Relaxed structures: P-3m1 CaI2(0001) on C2/m As2Te3(201)

9 cells of CaI2(0001) on 3 of As2Te3(201), with [4-510] along [010]; the film is strained by +2.9% and −3.1% in the plane and +0.1% along its normal. The learned potential PET-MAD placed the film on the substrate, for up to three pairs of terminations. DFT then relaxed up to 6 Å on each side of the interface, with the rest of the substrate held and the rest of the film rigid, and the same atoms of each slab alone.

The interface (48 As, 27 Ca, 54 I and 72 Te atoms), relaxed in r2SCAN+rVV10:
201
Lattice="-12.0649 0 0 -2.0108 -12.8839 0 0 0 56" pbc="T T F"
Te -10.047 -12.171 6.976
Te -6.025 -12.171 6.976
Te -2.004 -12.171 6.976
Te -12.059 -8.785 7.534
Te -8.037 -8.785 7.534
Te -4.016 -8.785 7.534
Te -10.06 -5.152 8.234
Te -6.038 -5.152 8.234
Te -2.016 -5.152 8.234
As -12.053 -1.547 8.279
As -8.032 -1.547 8.279
As -4.01 -1.547 8.279
As -12.067 -11.185 8.819
As -8.045 -11.185 8.819
As -4.023 -11.185 8.819
As -10.057 -8.048 9.415
As -6.035 -8.048 9.415
As -2.014 -8.048 9.415
As -12.061 -4.759 10.016
As -8.04 -4.759 10.016
As -4.018 -4.759 10.016
Te -10.043 -1.137 10.022
Te -6.021 -1.137 10.022
Te -2 -1.137 10.022
Te -10.048 -10.426 10.71
Te -6.026 -10.426 10.71
Te -2.005 -10.426 10.71
Te -12.059 -7.056 11.303
Te -8.038 -7.056 11.303
Te -4.016 -7.056 11.303
Te -10.054 -3.829 12.623
Te -6.032 -3.829 12.623
Te -2.011 -3.829 12.623
Te -12.065 -0.462 13.266
Te -8.043 -0.462 13.266
Te -4.022 -0.462 13.266
As -10.054 -6.161 13.861
As -6.032 -6.161 13.861
As -2.011 -6.161 13.861
Te -12.065 -9.829 14.007
Te -8.043 -9.829 14.007
Te -4.022 -9.829 14.007
As -12.065 -2.903 14.544
As -8.043 -2.903 14.544
As -4.022 -2.903 14.544
As -12.065 -12.614 15.115
As -8.043 -12.614 15.115
As -4.022 -12.614 15.115
Te -12.065 -5.688 15.652
Te -8.043 -5.688 15.652
Te -4.022 -5.688 15.652
As -10.054 -9.356 15.798
As -6.032 -9.356 15.798
As -2.011 -9.356 15.798
Te -10.054 -2.171 16.393
Te -6.032 -2.171 16.393
Te -2.011 -2.171 16.393
Te -10.054 -11.688 17.036
Te -6.032 -11.688 17.036
Te -2.011 -11.688 17.036
Te -12.065 -8.456 18.304
Te -8.043 -8.456 18.304
Te -4.022 -8.456 18.304
Te -10.054 -5.089 18.947
Te -6.032 -5.089 18.947
Te -2.011 -5.089 18.947
As -12.065 -10.788 19.542
As -8.043 -10.788 19.542
As -4.022 -10.788 19.542
Te -12.065 -1.572 19.688
Te -8.043 -1.572 19.688
Te -4.022 -1.572 19.688
As -10.054 -7.53 20.224
As -6.032 -7.53 20.224
As -2.011 -7.53 20.224
As -12.065 -4.357 20.796
As -8.043 -4.357 20.796
As -4.022 -4.357 20.796
Te -10.054 -10.315 21.333
Te -6.032 -10.315 21.333
Te -2.011 -10.315 21.333
As -10.054 -1.099 21.478
As -6.032 -1.099 21.478
As -2.011 -1.099 21.478
Te -12.065 -6.798 22.074
Te -8.043 -6.798 22.074
Te -4.022 -6.798 22.074
Te -10.054 -3.431 22.717
Te -6.032 -3.431 22.717
Te -2.011 -3.431 22.717
Te -12.069 -0.179 23.995
Te -8.034 -0.185 23.993
Te -4.012 -0.188 23.995
Te -12.075 -9.68 24.647
Te -8.053 -9.687 24.64
Te -4.029 -9.684 24.648
Te -10.075 -6.252 25.271
Te -6.049 -6.246 25.263
Te -2.02 -6.239 25.285
As -12.072 -2.489 25.26
As -8.042 -2.493 25.262
As -4.021 -2.491 25.27
As -12.069 -12.115 25.912
As -8.045 -12.112 25.918
As -4.028 -12.108 25.925
As -10.058 -8.981 26.526
As -6.04 -8.975 26.538
As -2.012 -8.978 26.529
As -12.072 -5.762 27.033
As -8.06 -5.743 27.004
As -4.043 -5.744 27.013
Te -10.06 -2.043 27.038
Te -6.035 -2.043 27.048
Te -2.012 -2.045 27.051
Te -10.041 -11.421 27.756
Te -6.032 -11.4 27.787
Te -1.996 -11.403 27.766
Te -4.058 -7.961 28.35
Te -12.068 -7.988 28.361
Te -8.051 -7.954 28.352
I -5.755 -5.029 31.435
I -1.477 -3.588 31.443
I -9.323 -2.085 31.42
I -5.084 -0.65 31.44
I -2.881 -12.096 31.575
I -10.746 -10.629 31.581
I -6.431 -9.299 31.61
I -10.038 -6.383 31.563
I -2.172 -7.857 31.7
Ca -8.305 -4.453 33.228
Ca -4.073 -3.061 33.17
Ca -11.892 -1.631 33.228
Ca -7.656 -0.174 33.226
Ca -5.443 -11.672 33.348
Ca -9.016 -8.753 33.344
Ca -13.267 -10.223 33.437
Ca -4.774 -7.343 33.354
Ca -12.566 -5.891 33.373
I -6.613 -2.544 34.984
I -2.396 -1.194 35.025
I -12.211 -12.647 35.064
I -8.029 -11.17 35.076
I -3.8 -9.732 35.145
I -11.555 -8.267 35.147
I -7.339 -6.798 35.077
I -3.105 -5.365 35.067
I -10.848 -3.945 35.051
I -2.692 -12.062 38.495
I -10.512 -10.631 38.495
I -6.267 -9.199 38.495
I -2.022 -7.768 38.495
I -9.842 -6.336 38.495
I -5.597 -4.905 38.495
I -1.352 -3.473 38.495
I -9.172 -2.042 38.495
I -4.927 -0.61 38.495
Ca -5.271 -11.576 40.276
Ca -13.091 -10.145 40.276
Ca -8.846 -8.713 40.276
Ca -4.601 -7.282 40.276
Ca -12.421 -5.85 40.276
Ca -8.176 -4.418 40.276
Ca -3.931 -2.987 40.276
Ca -11.751 -1.555 40.276
Ca -7.506 -0.124 40.276
I -12.097 -12.521 42.057
I -7.852 -11.089 42.057
I -3.607 -9.658 42.057
I -11.427 -8.226 42.057
I -7.182 -6.795 42.057
I -2.937 -5.363 42.057
I -10.757 -3.931 42.057
I -6.512 -2.5 42.057
I -2.267 -1.068 42.057
I -2.563 -12.014 45.51
I -10.383 -10.582 45.51
I -6.138 -9.151 45.51
I -1.893 -7.719 45.51
I -9.712 -6.288 45.51
I -5.467 -4.856 45.51
I -1.222 -3.425 45.51
I -9.042 -1.993 45.51
I -4.797 -0.561 45.51
Ca -5.13 -11.526 47.286
Ca -12.95 -10.094 47.286
Ca -8.705 -8.663 47.286
Ca -4.46 -7.231 47.286
Ca -12.279 -5.799 47.286
Ca -8.034 -4.368 47.286
Ca -3.789 -2.936 47.286
Ca -11.609 -1.505 47.286
Ca -7.364 -0.073 47.286
I -11.945 -12.467 49.058
I -7.7 -11.036 49.058
I -3.455 -9.604 49.058
I -11.275 -8.173 49.058
I -7.03 -6.741 49.058
I -2.785 -5.309 49.058
I -10.605 -3.878 49.058
I -6.36 -2.446 49.058
I -2.115 -1.015 49.058

The strained slab of P-3m1 CaI2(0001) alone (27 Ca and 54 I atoms), relaxed in r2SCAN+rVV10:
81
Lattice="-12.0649 0 0 -2.0108 -12.8839 0 0 0 30.72" pbc="T T F"
I -2.8 -12.08 6.579
I -10.62 -10.648 6.579
I -6.375 -9.217 6.579
I -2.13 -7.785 6.579
I -9.95 -6.354 6.579
I -5.705 -4.922 6.579
I -1.46 -3.491 6.579
I -9.28 -2.059 6.579
I -5.034 -0.627 6.579
Ca -5.368 -11.591 8.349
Ca -13.188 -10.159 8.349
Ca -8.943 -8.727 8.349
Ca -4.698 -7.296 8.349
Ca -12.518 -5.864 8.349
Ca -8.273 -4.433 8.349
Ca -4.027 -3.001 8.349
Ca -11.847 -1.57 8.349
Ca -7.602 -0.138 8.349
I -12.182 -12.532 10.127
I -7.937 -11.1 10.127
I -3.692 -9.669 10.127
I -11.511 -8.237 10.127
I -7.266 -6.806 10.127
I -3.021 -5.374 10.127
I -10.841 -3.942 10.127
I -6.596 -2.511 10.127
I -2.351 -1.079 10.127
I -2.674 -12.034 13.578
I -10.493 -10.603 13.578
I -6.248 -9.171 13.578
I -2.003 -7.74 13.578
I -9.823 -6.308 13.578
I -5.578 -4.877 13.578
I -1.333 -3.445 13.578
I -9.153 -2.014 13.578
I -4.908 -0.582 13.578
Ca -5.253 -11.548 15.359
Ca -13.072 -10.117 15.359
Ca -8.828 -8.685 15.359
Ca -4.582 -7.254 15.359
Ca -12.402 -5.822 15.359
Ca -8.157 -4.391 15.359
Ca -3.912 -2.959 15.359
Ca -11.732 -1.527 15.359
Ca -7.487 -0.096 15.359
I -12.078 -12.493 17.14
I -7.833 -11.061 17.14
I -3.588 -9.63 17.14
I -11.408 -8.198 17.14
I -7.163 -6.767 17.14
I -2.918 -5.335 17.14
I -10.738 -3.904 17.14
I -6.493 -2.472 17.14
I -2.248 -1.04 17.14
I -2.544 -11.986 20.593
I -10.364 -10.554 20.593
I -6.119 -9.123 20.593
I -1.874 -7.691 20.593
I -9.694 -6.26 20.593
I -5.449 -4.828 20.593
I -1.204 -3.397 20.593
I -9.023 -1.965 20.593
I -4.778 -0.533 20.593
Ca -5.111 -11.498 22.368
Ca -12.931 -10.066 22.368
Ca -8.686 -8.635 22.368
Ca -4.441 -7.203 22.368
Ca -12.261 -5.771 22.368
Ca -8.015 -4.34 22.368
Ca -3.77 -2.908 22.368
Ca -11.59 -1.477 22.368
Ca -7.345 -0.045 22.368
I -11.927 -12.439 24.141
I -7.681 -11.008 24.141
I -3.436 -9.576 24.141
I -11.256 -8.145 24.141
I -7.011 -6.713 24.141
I -2.766 -5.282 24.141
I -10.586 -3.85 24.141
I -6.341 -2.418 24.141
I -2.096 -0.987 24.141
